Relaxed structures: Fm-3m BaS(100) on Fm-3m PbSe(100)

1 cell of BaS(100) on 1 of PbSe(100), with [01-1] along [011]; the film is strained by −3.8% and −3.8% in the plane and +1.5% along its normal. The learned potential PET-MAD placed the film on the substrate, for up to three pairs of terminations. DFT then relaxed up to 6 Å on each side of the interface, with the rest of the substrate held and the rest of the film rigid, and the same atoms of each slab alone.

The interface (6 Ba, 8 Pb, 6 S and 8 Se atoms), relaxed in r2SCAN+rVV10:
28
Lattice="4.3452 0 0 0 4.3452 0 0 0 56" pbc="T T F"
Pb 2.167 2.171 7.618
Se 4.343 4.338 7.597
Pb 4.342 0 10.495
Se 2.168 2.169 10.503
Se 0 0 13.704
Pb 2.173 2.173 13.704
Pb 0 0 16.777
Se 2.173 2.173 16.777
Se 0 0 19.849
Pb 2.173 2.173 19.849
Pb 0 0 22.922
Se 2.173 2.173 22.922
Pb 2.175 2.162 25.986
Se 0.003 4.335 26.018
Se 2.173 2.157 29.016
Pb 0.003 4.321 29.091
Ba 2.176 2.135 32.232
S 0.003 4.308 32.227
S 2.176 2.129 35.475
Ba 0.004 4.301 35.467
Ba 2.175 2.124 38.706
S 0.003 4.297 38.706
S 2.175 2.124 41.949
Ba 0.003 4.297 41.949
Ba 2.18 2.129 45.199
S 0.007 4.303 45.208
S 2.179 2.126 48.371
Ba 0.007 4.297 48.402

The strained slab of Fm-3m BaS(100) alone (6 Ba and 6 S atoms), relaxed in r2SCAN+rVV10:
12
Lattice="4.3452 0 0 0 4.3452 0 0 0 30.24" pbc="T T F"
Ba 2.179 2.114 7.048
S 0.005 4.287 7.074
S 2.175 2.123 10.239
Ba 0.003 4.292 10.247
Ba 2.175 2.115 13.496
S 0.003 4.288 13.496
S 2.175 2.115 16.739
Ba 0.003 4.288 16.739
Ba 2.18 2.12 19.988
S 0.007 4.295 19.998
S 2.179 2.117 23.161
Ba 0.007 4.288 23.192
